Relaxed point defects in Cd2SnSiAs4 (I-4)

Each is one defect in a periodic cell, named by the atoms that it adds and removes. Nearby atoms may have rearranged, and its site needn't be the most stable one. Unless it was free, the lattice is the bulk crystal's, which may come from another functional.

One As vacancy (As23Cd12Si6Sn6, charge +3), relaxed in r2SCAN+rVV10:
47
Lattice="3.0002 -9.0007 -5.7235 3.0002 9.0007 -5.7235 9.0007 -3.0002 5.7235" pbc="T T T"
Cd 5.968 -3.117 -8.676
As 7.702 -1.52 -7.346
As 4.372 1.348 -7.292
As 4.377 -4.614 -7.219
Sn 5.815 -0.403 -6.046
Sn 5.932 -6.006 -5.68
Cd 8.989 -3.059 -5.646
As 10.717 -1.68 -4.273
As 4.678 4.315 -4.314
As 4.573 -7.639 -4.189
As 7.358 -4.432 -4.17
As 13.387 -4.433 -4.223
As 4.633 -1.563 -4.106
Si 5.971 -8.992 -2.903
Cd 3.006 -5.993 -2.864
Si 12.005 -3.075 -2.891
Si 6.017 -3.029 -2.865
Cd 2.941 0.102 -2.853
Cd 8.975 -6.033 -2.8
Cd 9.29 -0.243 -2.667
Si 5.751 3.343 -2.548
As 10.611 1.681 -1.552
As 10.665 -10.364 -1.505
As 7.363 -7.718 -1.49
As 4.6 -4.367 -1.515
As 10.59 -4.367 -1.519
As 1.41 -1.623 -1.542
As 7.355 -1.591 -1.544
As 4.614 1.66 -1.492
As 7.478 4.41 -1.54
Cd 6.286 -5.814 -0.181
Sn 9.067 -9.001 -0.008
Cd 11.988 -5.958 0.017
Sn 8.986 -2.969 0.002
Sn 3.033 -2.939 -0.008
Cd 6.032 0.04 0.016
Cd 11.932 -0.043 -0.045
Sn 8.976 2.949 0.041
Cd 12.001 5.954 -0.017
As 10.383 -7.373 1.542
As 4.37 -1.326 1.505
As 10.339 -1.342 1.524
As 7.626 -4.549 1.603
As 7.604 1.387 1.579
Si 9.026 -5.98 2.841
Cd 6.007 -2.858 2.849
Si 8.999 0.022 2.882

One As vacancy (As23Cd12Si6Sn6, charge -3), relaxed in r2SCAN+rVV10:
47
Lattice="3.0002 -9.0007 -5.7235 3.0002 9.0007 -5.7235 9.0007 -3.0002 5.7235" pbc="T T T"
Cd 6.023 0.003 -11.414
Cd 6.093 -3.056 -8.594
Si 8.999 -0.074 -8.569
Cd 5.939 3.006 -8.413
As 4.361 -4.617 -7.245
As 7.516 -1.293 -7.229
As 4.371 1.264 -7.15
Cd 8.952 -2.93 -5.781
Cd 3.032 3.063 -5.787
Sn 5.947 -6.04 -5.694
Cd 3 -2.937 -5.713
Sn 6.012 5.936 -5.723
Sn 6.263 0.37 -5.4
Cd 8.8 2.438 -5.249
As 7.347 -4.386 -4.21
As 13.383 -4.401 -4.163
As 4.73 -1.625 -4.222
As 10.604 -1.59 -4.193
As 4.74 4.283 -4.176
As 4.595 -7.615 -4.092
Cd 8.895 0.405 -3.291
Si 6.223 2.716 -2.985
Cd 8.976 -6.015 -2.88
Si 12 -2.966 -2.88
Cd 3.082 -0.038 -2.873
Cd 8.997 5.907 -2.879
Si 5.972 -3.06 -2.821
As 7.426 -1.509 -1.727
As 10.63 -10.399 -1.562
As 10.587 -4.339 -1.553
As 10.578 1.674 -1.569
As 7.351 -7.628 -1.525
As 1.405 -1.635 -1.532
As 4.586 1.69 -1.538
As 7.306 4.361 -1.524
As 4.737 -4.516 -1.322
Sn 8.964 -2.898 -0.083
Cd 5.979 -0.003 -0.091
Sn 9 -9.019 -0.026
Sn 8.992 3.072 -0.022
As 7.596 -4.664 1.375
As 10.379 -7.38 1.541
As 4.392 -1.403 1.495
As 10.403 -1.373 1.51
As 7.639 1.378 1.485
Si 8.984 -5.954 2.823
Si 9.011 -0.002 2.834

One As vacancy (As23Cd12Si6Sn6, charge +1), relaxed in r2SCAN+rVV10:
47
Lattice="3.0002 -9.0007 -5.7235 3.0002 9.0007 -5.7235 9.0007 -3.0002 5.7235" pbc="T T T"
Si 8.956 -0.058 -8.581
Cd 5.911 2.974 -8.589
Cd 5.98 -2.986 -8.53
As 4.38 -4.659 -7.241
As 7.553 -1.324 -7.205
As 4.49 1.295 -7.148
Sn 5.971 -6.021 -5.704
Cd 3.071 -2.933 -5.716
Cd 8.923 -2.938 -5.7
Sn 6.376 0.336 -5.421
As 4.802 -1.55 -4.307
As 4.577 4.352 -4.266
As 4.611 -7.628 -4.168
As 7.373 -4.426 -4.184
As 13.39 -4.404 -4.204
As 10.732 -1.706 -4.228
Cd 3.035 -0.111 -2.976
Si 5.974 -3.007 -2.9
Cd 8.951 6.04 -2.859
Cd 9.004 -6.027 -2.84
Si 12.074 -3.033 -2.779
Cd 9.153 -0.193 -2.796
Si 5.803 3.162 -2.718
As 4.566 -4.387 -1.556
As 1.363 -1.636 -1.565
As 4.569 1.584 -1.561
As 10.554 1.656 -1.591
As 10.628 -10.397 -1.535
As 7.398 -7.725 -1.539
As 10.603 -4.378 -1.513
As 7.333 -1.615 -1.548
As 7.348 4.379 -1.518
Cd 6.142 -5.947 -0.174
Cd 11.941 -0.064 -0.113
Sn 9.05 -9.017 0.001
Sn 2.976 -2.989 -0.025
Sn 8.971 -2.991 -0.013
Cd 0.02 -0.009 -0.002
Cd 5.982 0.024 0.007
Sn 8.969 2.99 0.024
As 10.388 -7.348 1.489
As 7.57 -4.608 1.543
As 4.341 -1.381 1.501
As 10.374 -1.409 1.52
As 7.627 1.357 1.543
Si 8.986 -6.01 2.815
Si 9.009 -0.034 2.854

One As vacancy (As23Cd12Si6Sn6, charge -1), relaxed in r2SCAN+rVV10:
47
Lattice="3.0002 -9.0007 -5.7235 3.0002 9.0007 -5.7235 9.0007 -3.0002 5.7235" pbc="T T T"
Cd 6.002 -0.016 -11.41
Cd 6.048 -3.133 -8.631
Si 8.961 -0.112 -8.611
Cd 5.883 2.922 -8.534
As 7.509 -1.372 -7.303
As 4.348 -4.634 -7.233
As 4.363 1.295 -7.118
Sn 5.986 -6.044 -5.752
Cd 3.061 -2.901 -5.698
Cd 8.881 -2.919 -5.729
Sn 5.952 5.964 -5.728
Sn 6.393 0.353 -5.576
As 4.808 -1.51 -4.302
As 4.625 -7.628 -4.155
As 7.343 -4.416 -4.198
As 10.66 -1.657 -4.219
As 4.747 4.255 -4.185
As 13.385 -4.407 -4.134
Cd 8.965 -6.04 -2.863
Si 5.966 -3.008 -2.909
Cd 3.105 -0.039 -2.895
Si 6.308 2.82 -2.942
Si 12.014 -3.005 -2.809
Cd 9.092 -0.057 -2.806
Cd 8.934 5.994 -2.79
As 1.383 -1.615 -1.555
As 7.33 -1.602 -1.566
As 4.644 1.699 -1.599
As 10.62 -10.389 -1.521
As 7.355 -7.729 -1.531
As 4.567 -4.389 -1.548
As 10.569 -4.38 -1.525
As 10.562 1.701 -1.527
As 7.292 4.433 -1.453
Cd 6.018 -6.034 -0.073
Sn 9.029 -9.008 0.011
Sn 8.957 -2.973 -0.017
Cd 11.977 0.032 -0.004
Cd 5.93 0.052 -0.049
Sn 8.941 3.096 0.019
As 10.392 -7.347 1.515
As 7.563 -4.616 1.535
As 4.375 -1.409 1.479
As 10.361 -1.399 1.548
As 7.62 1.37 1.504
Si 8.989 -5.991 2.836
Si 8.984 -0.007 2.859

One As vacancy (As23Cd12Si6Sn6, charge -2, atomic moments summing to 0.5 μB), relaxed in r2SCAN+rVV10:
47
Lattice="3.0002 -9.0007 -5.7235 3.0002 9.0007 -5.7235 9.0007 -3.0002 5.7235" pbc="T T T"
Cd 6.038 -3.088 -8.635
Si 9.009 -0.068 -8.584
Cd 5.965 2.996 -8.469
As 7.55 -1.38 -7.31
As 4.374 -4.642 -7.245
As 4.383 1.282 -7.173
Sn 6.02 -6.051 -5.75
Cd 3.026 -8.996 -5.696
Cd 3.012 -2.956 -5.716
Cd 8.934 -2.898 -5.703
Sn 11.996 -0.005 -5.731
Sn 6.005 5.96 -5.74
Sn 6.293 0.225 -5.561
Cd 8.686 2.502 -5.231
As 7.357 -4.408 -4.201
As 13.376 -4.379 -4.166
As 4.739 -1.627 -4.243
As 10.599 -1.552 -4.158
As 4.741 4.286 -4.206
As 4.641 -7.613 -4.145
Cd 8.824 0.364 -3.199
Si 11.984 -2.971 -2.86
Cd 3.103 -0.024 -2.899
Si 6.306 2.9 -2.946
Cd 9.016 5.942 -2.869
Cd 8.945 -6.038 -2.832
Si 5.973 -3.067 -2.833
As 7.41 -1.54 -1.699
As 4.692 1.69 -1.611
As 10.566 1.67 -1.571
As 10.623 -10.384 -1.541
As 10.586 -4.362 -1.542
As 1.408 -1.615 -1.549
As 7.289 -7.628 -1.449
As 7.342 4.456 -1.449
As 4.714 -4.505 -1.345
Sn 8.953 -2.938 -0.072
Cd 5.992 -0.002 -0.076
Cd 12.004 0.023 -0.051
Sn 8.989 3.068 -0.001
As 7.571 -4.682 1.406
As 10.383 -7.375 1.541
As 4.402 -1.399 1.493
As 10.373 -1.391 1.521
As 7.621 1.384 1.51
Si 8.987 -5.96 2.827
Si 8.998 -0.004 2.843

One As vacancy (As23Cd12Si6Sn6, charge -4, atomic moments summing to 0.5 μB), relaxed in r2SCAN+rVV10:
47
Lattice="3.0002 -9.0007 -5.7235 3.0002 9.0007 -5.7235 9.0007 -3.0002 5.7235" pbc="T T T"
Cd 6.02 -0.007 -11.394
Cd 6.074 -2.979 -8.526
Si 8.998 -0.075 -8.55
Cd 5.932 2.942 -8.361
As 4.352 -4.619 -7.242
As 7.493 -1.207 -7.179
As 4.462 1.148 -7.074
Cd 8.924 -2.954 -5.865
Cd 3.088 3.011 -5.846
Sn 5.983 -6.063 -5.742
Cd 2.994 -2.926 -5.692
Sn 11.99 -0.013 -5.739
Sn 6.018 5.954 -5.741
Cd 8.705 2.555 -5.16
Sn 6.461 0.508 -5.102
As 10.617 -1.664 -4.255
As 4.748 -1.59 -4.26
As 7.33 -4.376 -4.227
As 13.356 -4.411 -4.173
As 4.666 4.377 -4.186
As 4.617 -7.612 -4.106
Cd 8.867 0.234 -3.314
Si 6.233 2.795 -3.194
Cd 8.925 -6.01 -2.855
Si 12.021 -2.946 -2.864
Cd 3.081 -0.036 -2.9
Cd 9.007 5.926 -2.877
Si 5.927 -3.044 -2.849
As 7.414 -1.56 -1.691
As 10.636 -10.387 -1.553
As 10.588 -4.348 -1.568
As 10.546 1.604 -1.603
As 4.643 1.718 -1.642
As 7.314 4.336 -1.582
As 7.301 -7.605 -1.454
As 1.395 -1.629 -1.536
As 4.734 -4.513 -1.341
Sn 8.959 -2.942 -0.065
Cd 5.973 0.025 -0.13
Sn 8.978 3.043 -0.049
As 7.62 -4.688 1.426
As 4.407 -1.381 1.483
As 10.396 -1.365 1.488
As 7.609 1.386 1.496
As 10.4 -7.412 1.565
Si 8.987 -6.002 2.848
Si 9.009 0.002 2.823

One Cd vacancy (As24Cd11Si6Sn6, charge -2), relaxed in r2SCAN+rVV10:
47
Lattice="3.0002 -9.0007 -5.7235 3.0002 9.0007 -5.7235 9.0007 -3.0002 5.7235" pbc="T T T"
Cd 6.001 -3.005 -8.585
As 4.573 1.449 -7.516
As 4.382 -4.626 -7.207
As 7.638 -1.383 -7.248
Cd 3.127 2.906 -5.867
Sn 5.959 0.033 -5.811
Sn 5.959 -6.058 -5.656
Cd 9.02 -3.009 -5.722
Cd 3.092 -8.877 -5.553
As 7.377 -4.38 -4.204
As 13.355 -4.379 -4.197
As 4.652 -1.605 -4.227
As 10.66 -1.644 -4.198
As 7.364 1.626 -4.243
As 4.629 4.383 -4.238
As 4.55 -7.422 -3.905
Si 5.983 -8.997 -2.901
Si 5.98 -3.021 -2.86
Cd 2.982 -0.031 -2.862
Cd 9.022 0.019 -2.907
Si 5.989 2.992 -2.894
Cd 8.973 -5.997 -2.809
Si 12.022 -3.005 -2.807
As 4.421 -4.465 -1.832
As 7.394 -1.629 -1.553
As 10.65 -10.361 -1.484
As 7.372 -7.667 -1.479
As 10.645 -4.402 -1.464
As 1.317 -1.588 -1.473
As 4.603 1.633 -1.526
As 10.629 1.639 -1.524
As 7.389 4.354 -1.542
Cd 5.872 -5.899 -0.159
Sn 3.036 -3.045 -0.112
Sn 9.002 -2.993 -0.004
Cd 6.008 -0.007 -0.004
Sn 9.001 2.987 0
Sn 9.067 -8.936 0.086
Cd 11.917 -6.114 0.158
As 7.586 -4.622 1.472
As 4.353 -1.409 1.494
As 10.405 -1.354 1.486
As 7.627 1.383 1.555
As 10.464 -7.533 1.827
Si 8.996 -5.987 2.823
Cd 6.027 -2.971 2.867
Si 9.027 -0.002 2.87

One Si vacancy (As24Cd12Si5Sn6, charge -4), loosely relaxed in r2SCAN+rVV10:
47
Lattice="3.0002 -9.0007 -5.7235 3.0002 9.0007 -5.7235 9.0007 -3.0002 5.7235" pbc="T T T"
Cd 5.987 -0.007 -11.419
Cd 6.095 -3.146 -8.752
Si 8.992 -0.04 -8.589
Cd 5.969 3.009 -8.449
As 7.634 -1.451 -7.285
As 4.385 -4.648 -7.25
As 4.39 1.326 -7.102
Cd 9.166 -3.14 -5.872
Sn 6.023 -6.15 -5.798
Cd 3.02 -2.99 -5.732
Sn 11.988 0.005 -5.727
Sn 5.865 5.996 -5.675
Sn 6.189 -0.001 -5.643
Cd 8.859 2.845 -5.566
Cd 3.119 3.172 -5.574
As 7.335 -4.389 -4.288
As 10.646 -1.66 -4.194
As 4.656 -1.616 -4.2
As 4.587 -7.606 -4.123
As 13.382 -4.419 -4.141
As 7.146 1.702 -3.955
As 4.92 4.264 -4.019
Cd 8.987 -6 -2.954
Cd 8.969 0.078 -3.003
Si 5.992 -3.047 -2.874
Si 11.973 3.021 -2.86
Si 12.053 -2.991 -2.823
Cd 3.137 0.101 -2.75
Cd 8.879 5.949 -2.73
As 7.25 4.122 -1.776
As 4.747 1.893 -1.734
As 1.389 -1.565 -1.591
As 7.365 -1.616 -1.559
As 10.604 -10.363 -1.544
As 7.353 -7.609 -1.521
As 10.596 -4.362 -1.539
As 10.637 1.627 -1.504
As 4.62 -4.345 -1.438
Cd 5.842 0.113 -0.161
Sn 8.951 3.13 -0.104
Sn 8.966 -2.974 -0.004
As 7.635 1.383 1.428
As 10.37 -7.378 1.545
As 7.59 -4.612 1.525
As 4.379 -1.361 1.485
As 10.379 -1.366 1.526
Si 8.984 0.027 2.825

One Si vacancy (As24Cd12Si5Sn6, charge -3, atomic moments summing to 0.6 μB), loosely relaxed in r2SCAN+rVV10:
47
Lattice="3.0002 -9.0007 -5.7235 3.0002 9.0007 -5.7235 9.0007 -3.0002 5.7235" pbc="T T T"
Cd 5.995 0 -11.425
Cd 6.093 -3.142 -8.658
Si 8.99 -0.04 -8.589
Cd 5.97 3.016 -8.473
As 7.643 -1.434 -7.252
As 4.385 -4.663 -7.242
As 4.369 1.343 -7.145
Cd 9.169 -3.146 -5.866
Sn 6.02 -6.156 -5.781
Cd 3.023 -2.978 -5.736
Sn 6.132 0.034 -5.659
Sn 5.923 5.956 -5.685
Cd 8.889 2.873 -5.59
Cd 3.071 3.12 -5.607
As 7.344 -4.394 -4.295
As 4.648 -1.601 -4.2
As 10.634 -1.647 -4.2
As 4.586 -7.612 -4.12
As 13.406 -4.417 -4.137
As 4.891 4.203 -4.058
As 7.132 1.785 -3.98
Cd 8.983 -6.014 -2.958
Si 6.005 -3.036 -2.901
Cd 8.964 0.08 -2.947
Si 12.036 -3.002 -2.833
Cd 3.126 0.083 -2.718
Cd 8.898 5.955 -2.722
As 7.286 4.124 -1.758
As 4.728 1.898 -1.73
As 10.589 -4.373 -1.551
As 1.394 -1.596 -1.555
As 7.351 -1.601 -1.564
As 10.611 -10.361 -1.542
As 7.357 -7.616 -1.52
As 4.647 -4.357 -1.474
As 10.622 1.651 -1.514
Cd 5.823 0.11 -0.159
Sn 8.957 3.133 -0.07
Sn 8.995 -8.995 -0.004
Sn 8.976 -2.97 -0.017
As 7.631 1.372 1.42
As 10.378 -7.372 1.535
As 7.6 -4.594 1.522
As 4.379 -1.376 1.497
As 10.378 -1.387 1.539
Si 8.982 0.022 2.822
Si 8.988 -5.975 2.853

One Sn vacancy (As24Cd12Si6Sn5, charge -4), loosely relaxed in r2SCAN+rVV10:
47
Lattice="3.0002 -9.0007 -5.7235 3.0002 9.0007 -5.7235 9.0007 -3.0002 5.7235" pbc="T T T"
Cd 6.029 -0.012 -11.384
Si 8.989 -0.109 -8.544
Cd 6.156 -2.822 -8.404
Cd 5.859 2.835 -8.367
As 4.383 -4.582 -7.239
As 7.449 -0.977 -7.041
As 4.531 1.029 -6.985
Cd 8.827 -2.856 -5.878
Cd 3.123 2.917 -5.852
Sn 5.991 -6.019 -5.737
Sn 11.984 0.012 -5.714
Sn 6.018 5.95 -5.733
Cd 3.108 -2.883 -5.556
Cd 8.878 2.823 -5.562
As 4.983 -1.463 -4.427
As 6.981 1.432 -4.438
As 7.358 -4.382 -4.216
As 10.567 -1.614 -4.231
As 4.665 -7.609 -4.137
As 13.343 -4.349 -4.117
As 4.589 4.423 -4.149
Cd 8.841 0.147 -3.076
Cd 3.173 -0.146 -3.043
Si 6.075 2.972 -2.95
Cd 9.005 -5.971 -2.859
Si 5.877 -3.01 -2.94
Si 12.009 2.983 -2.854
Cd 9.001 5.976 -2.861
Si 12.007 -2.858 -2.788
As 7.387 -1.676 -1.618
As 10.585 1.607 -1.554
As 4.608 1.654 -1.586
As 10.64 -10.367 -1.514
As 7.386 -7.624 -1.542
As 4.639 -4.458 -1.501
As 10.642 -4.368 -1.514
As 1.423 -1.616 -1.548
As 7.337 4.394 -1.492
Cd 6.038 0.003 -0.102
Sn 8.988 -2.991 -0.03
Sn 9.026 3.051 0.005
As 7.632 -4.662 1.502
As 4.414 -1.381 1.473
As 10.401 -1.393 1.522
As 7.649 1.379 1.51
As 10.412 -7.409 1.571
Si 9.041 0 2.858

One Sn vacancy (As24Cd12Si6Sn5, charge -3, atomic moments summing to 0.5 μB), loosely relaxed in r2SCAN+rVV10:
47
Lattice="3.0002 -9.0007 -5.7235 3.0002 9.0007 -5.7235 9.0007 -3.0002 5.7235" pbc="T T T"
Cd 6.037 -0.009 -11.41
Si 8.975 -0.079 -8.559
Cd 6.108 -2.86 -8.437
Cd 5.891 2.863 -8.398
As 4.373 -4.587 -7.232
As 7.416 -1.015 -7.081
As 4.551 1.058 -7.016
Cd 8.839 -2.859 -5.816
Cd 3.103 2.93 -5.79
Sn 5.998 -6.011 -5.741
Sn 6.019 5.96 -5.733
Cd 8.874 2.813 -5.563
Cd 3.106 -2.89 -5.548
As 4.987 -1.449 -4.436
As 6.964 1.436 -4.429
As 4.651 -7.597 -4.155
As 7.359 -4.376 -4.206
As 13.358 -4.366 -4.156
As 10.595 -1.588 -4.206
As 4.605 4.422 -4.151
Cd 8.834 0.156 -3.063
Cd 3.178 -0.149 -3.037
Cd 9.01 -5.981 -2.857
Si 5.893 -2.996 -2.927
Si 6.061 2.973 -2.927
Si 12.028 -2.917 -2.804
Si 12.01 2.982 -2.845
As 7.391 -1.665 -1.608
As 1.427 -1.619 -1.55
As 4.606 1.648 -1.576
As 10.644 -10.366 -1.526
As 7.377 -7.62 -1.538
As 4.645 -4.443 -1.495
As 10.644 -4.377 -1.51
As 10.589 1.596 -1.548
As 7.34 4.419 -1.505
Cd 6.029 0 -0.087
Sn 9.001 -8.985 0
Sn 8.985 -2.999 -0.026
Sn 9.006 3.04 -0.002
As 7.629 -4.675 1.5
As 4.399 -1.381 1.489
As 10.4 -1.415 1.531
As 7.644 1.374 1.51
As 10.41 -7.403 1.569
Cd 6.016 -3.017 2.848
Si 9.043 0.001 2.853

One interstitial As atom (As25Cd12Si6Sn6, charge +1), relaxed in r2SCAN+rVV10:
49
Lattice="3.0002 -9.0007 -5.7235 3.0002 9.0007 -5.7235 9.0007 -3.0002 5.7235" pbc="T T T"
Cd 5.973 -0.146 -11.321
Cd 5.964 2.987 -8.594
Cd 7.202 -2.965 -8.342
As 3.941 -4.702 -7.173
As 4.307 1.464 -7.173
As 7.973 -1.032 -6.969
Sn 5.926 -5.949 -5.857
Sn 11.948 0.016 -5.755
Cd 8.974 2.985 -5.759
Cd 9.098 -3.093 -5.659
Sn 5.932 0.032 -5.747
As 4.899 4.236 -4.394
As 4.608 -7.582 -4.257
As 7.309 -4.37 -4.297
As 4.6 -1.59 -4.214
As 10.635 -1.612 -4.187
As 7.441 1.504 -4.23
As 13.125 -4.4 -4.121
As 1.897 5.365 -3.401
Si 6.083 2.885 -2.956
Si 6.085 -8.861 -2.933
Cd 9.011 -5.903 -2.943
Si 5.989 -2.991 -2.935
Cd 2.888 -0.026 -2.885
Si 11.928 2.982 -2.876
Cd 8.904 5.973 -2.891
Cd 9.007 -0.063 -2.849
Si 11.919 -2.917 -2.738
As 4.522 1.666 -1.667
As 7.466 -7.516 -1.59
As 4.649 -4.386 -1.622
As 7.304 -1.61 -1.55
As 7.315 4.321 -1.599
As 10.503 -4.295 -1.501
As 1.324 -1.668 -1.52
As 10.557 1.635 -1.541
As 10.497 -10.533 -1.432
Sn 3.094 -2.977 -0.125
Cd 5.869 0.05 -0.117
Sn 8.861 -2.976 0.011
Sn 8.865 2.94 -0.04
Cd 11.825 -5.854 0.107
Cd 11.851 0.11 0.125
As 10.304 -7.405 1.546
As 7.558 -4.631 1.532
As 10.244 -1.398 1.548
As 4.362 -1.35 1.487
As 7.475 1.335 1.494
Si 8.738 -0.153 2.855

One interstitial As atom (As25Cd12Si6Sn6, charge +3), loosely relaxed in r2SCAN+rVV10:
49
Lattice="3.0002 -9.0007 -5.7235 3.0002 9.0007 -5.7235 9.0007 -3.0002 5.7235" pbc="T T T"
Cd 6.34 -2.403 -8.653
As 4.57 1.231 -7.389
As 4.272 -4.791 -7.273
As 7.872 -1.241 -7.039
Cd 3.188 2.865 -6.075
Sn 6.017 -6.068 -5.717
Cd 14.974 -3.011 -5.705
Sn 6.059 0.007 -5.654
Sn 11.932 0.021 -5.725
Cd 9.079 -3.11 -5.589
As 4.596 -7.623 -4.195
As 7.283 -4.38 -4.202
As 13.274 -4.422 -4.242
As 4.624 -1.609 -4.224
As 7.343 1.721 -4.188
As 4.595 4.327 -4.187
As 10.632 -1.588 -4.15
Si 6.043 -8.91 -2.851
Cd 3.032 -5.914 -2.924
Cd 8.973 -5.942 -2.897
Si 5.94 -2.998 -2.862
Si 11.979 -3 -2.87
Cd 3.029 -0.004 -2.885
Cd 8.948 0.034 -2.875
Cd 8.907 5.901 -2.9
Si 5.952 2.918 -2.751
As 10.601 -4.352 -1.567
As 1.313 -1.566 -1.603
As 7.345 -1.61 -1.575
As 10.663 1.609 -1.608
As 10.431 -10.507 -1.456
As 7.409 -7.54 -1.528
As 4.566 -4.345 -1.488
As 4.603 1.536 -1.466
As 7.349 4.314 -1.493
Cd 12.02 -5.917 -0.069
Sn 8.99 -2.956 -0.093
Sn 2.931 -2.873 -0.086
Cd 6.012 -5.934 -0.003
Cd 5.975 -0.118 0.05
Sn 8.962 2.866 -0.034
As 10.401 -7.376 1.431
As 7.664 -4.558 1.497
As 4.297 -1.419 1.576
As 10.33 -1.345 1.582
As 7.542 1.331 1.565
As 11.043 1.373 1.784
Si 9.029 -5.992 2.755
Si 8.764 -0.168 2.932

One interstitial As atom (As25Cd12Si6Sn6, charge -1), loosely relaxed in r2SCAN+rVV10:
49
Lattice="3.0002 -9.0007 -5.7235 3.0002 9.0007 -5.7235 9.0007 -3.0002 5.7235" pbc="T T T"
Cd 5.987 -0.008 -11.397
Cd 6.044 -3.067 -8.542
Si 8.938 -0.041 -8.497
Cd 5.907 3.121 -8.417
As 7.619 -1.445 -7.17
As 4.335 1.348 -7.232
As 4.464 -4.68 -7.143
Sn 6.017 0.015 -5.753
Cd 8.961 -3.216 -5.732
Sn 12.003 -0.026 -5.712
Sn 5.92 6.019 -5.696
Sn 5.772 -5.898 -5.272
As 7.629 1.683 -4.553
As 13.39 -4.448 -4.176
As 10.605 -1.69 -4.236
As 4.568 -1.542 -4.246
As 4.669 4.325 -4.194
As 4.444 -7.662 -3.94
As 7.201 -4.135 -3.94
Si 6.243 2.917 -3.129
Cd 8.962 -5.918 -2.991
Cd 8.971 0.026 -2.957
Si 12.01 -3.032 -2.89
Cd 2.935 0.058 -2.904
Si 5.922 -2.688 -2.716
As 5.189 1.152 -2.077
As 7.492 -7.687 -1.639
As 10.608 -4.363 -1.556
As 10.651 1.619 -1.595
As 7.492 4.344 -1.641
As 10.668 -10.358 -1.497
As 4.611 -4.21 -1.491
As 1.372 -1.588 -1.53
As 7.318 -1.342 -1.352
Cd 6.231 -5.872 -0.282
Cd 12.009 -5.997 -0.063
Sn 9.008 -2.92 -0.087
As 5.135 2.573 -0.133
Cd 11.998 0.02 0.001
Sn 9.038 2.956 -0.042
Cd 5.917 0.045 0.465
As 10.377 -7.357 1.503
As 7.692 -4.569 1.458
As 10.377 -1.354 1.519
As 4.251 -1.474 1.657
As 7.792 1.419 1.675
Si 9.012 -5.965 2.822
Cd 6.112 -2.994 2.855
Si 9.117 -0.006 2.934

One interstitial As atom (As25Cd12Si6Sn6, charge -3), loosely relaxed in r2SCAN+rVV10:
49
Lattice="3.0002 -9.0007 -5.7235 3.0002 9.0007 -5.7235 9.0007 -3.0002 5.7235" pbc="T T T"
Cd 6.087 2.906 -8.561
Cd 6.229 -2.655 -8.498
As 4.437 1.468 -7.053
As 7.917 -1.391 -6.988
Sn 5.637 -5.879 -5.859
Cd 3.111 -3.051 -5.886
Sn 6.106 0.003 -5.693
Cd 8.931 3.043 -5.566
Cd 3.29 8.759 -5.57
Cd 9.207 -3.284 -5.525
As 4.654 -1.636 -4.253
As 7.274 -4.485 -4.245
As 10.757 -1.671 -4.159
As 4.579 4.572 -4.212
As 4.779 -7.718 -4.085
As 13.434 -4.304 -4.085
As 7.282 1.677 -4.089
As 11.682 -6.065 -3.884
As 9.797 -8.21 -3.503
Cd 9.082 -0.031 -2.992
Cd 3.052 0.107 -2.99
Si 6.03 -3.036 -2.917
Si 5.869 3.146 -2.88
Si 6.167 -9.043 -2.759
Si 12.168 -2.912 -2.749
Cd 8.816 -5.847 -2.63
As 13.107 -7.376 -2.196
As 10.814 1.602 -1.746
As 1.571 -1.651 -1.622
As 7.404 -1.636 -1.623
As 4.479 1.803 -1.553
As 7.451 4.339 -1.627
As 4.67 -4.388 -1.533
As 10.649 -4.283 -1.508
As 7.338 -7.627 -1.277
As 10.759 -10.655 -1.246
Sn 8.495 2.125 -0.612
Cd 6.242 0.334 -0.311
Sn 9.104 -9.067 0.005
Sn 3.163 -2.925 0.033
Sn 9.012 -2.941 -0.025
Cd 11.942 0.133 0.088
As 10.56 -7.429 1.445
As 7.737 -4.606 1.525
As 10.255 -1.3 1.521
As 4.635 -1.218 1.459
Si 9.188 -6.016 2.746
Cd 6.08 -2.959 2.867
Si 8.719 -0.193 2.937

One interstitial As atom (As25Cd12Si6Sn6, charge +2, atomic moments summing to 0.6 μB), loosely relaxed in r2SCAN+rVV10:
49
Lattice="3.0002 -9.0007 -5.7235 3.0002 9.0007 -5.7235 9.0007 -3.0002 5.7235" pbc="T T T"
Cd 5.999 -1.744 -8.665
As 4.45 1.316 -7.36
As 4.389 -4.814 -7.346
As 7.82 -1.198 -7.041
Cd 3.1 -2.978 -5.867
Sn 6.072 -6.079 -5.724
Cd 9.041 -3.109 -5.651
Sn 5.945 5.987 -5.677
Sn 5.98 0.046 -5.637
As 13.043 -4.091 -4.477
As 4.708 4.016 -4.328
As 4.62 -7.579 -4.16
As 7.317 -4.393 -4.192
As 4.609 -1.646 -4.21
As 10.531 -1.501 -4.205
As 7.338 1.694 -4.186
As 2.449 4.837 -3.748
Cd 9.05 -5.966 -2.947
Cd 2.988 -5.902 -2.883
Si 11.856 -2.892 -2.875
Cd 2.954 -0.095 -2.85
Cd 8.877 0.033 -2.868
Si 6.057 -8.899 -2.83
Si 5.95 -3.024 -2.848
Cd 8.919 5.907 -2.827
Si 5.991 2.885 -2.713
As 7.475 -7.543 -1.558
As 10.614 -4.374 -1.568
As 10.661 1.551 -1.626
As 10.54 -10.443 -1.531
As 4.588 -4.373 -1.467
As 1.335 -1.699 -1.5
As 7.369 -1.682 -1.534
As 4.604 1.469 -1.486
As 7.376 4.263 -1.446
Cd 11.866 -0.271 -0.171
Cd 0.081 0.066 -0.056
Sn 8.992 -8.984 -0.027
Cd 6.023 -6.023 -0.026
Sn 8.935 -3.112 -0.029
Sn 9.048 2.827 -0.025
Cd 5.982 -0.153 0.058
As 10.425 -7.351 1.408
As 10.305 -1.535 1.51
As 7.608 1.305 1.513
As 7.586 -4.659 1.554
As 4.303 -1.428 1.613
Si 9.02 -6.043 2.787
Si 8.907 -0.158 2.805
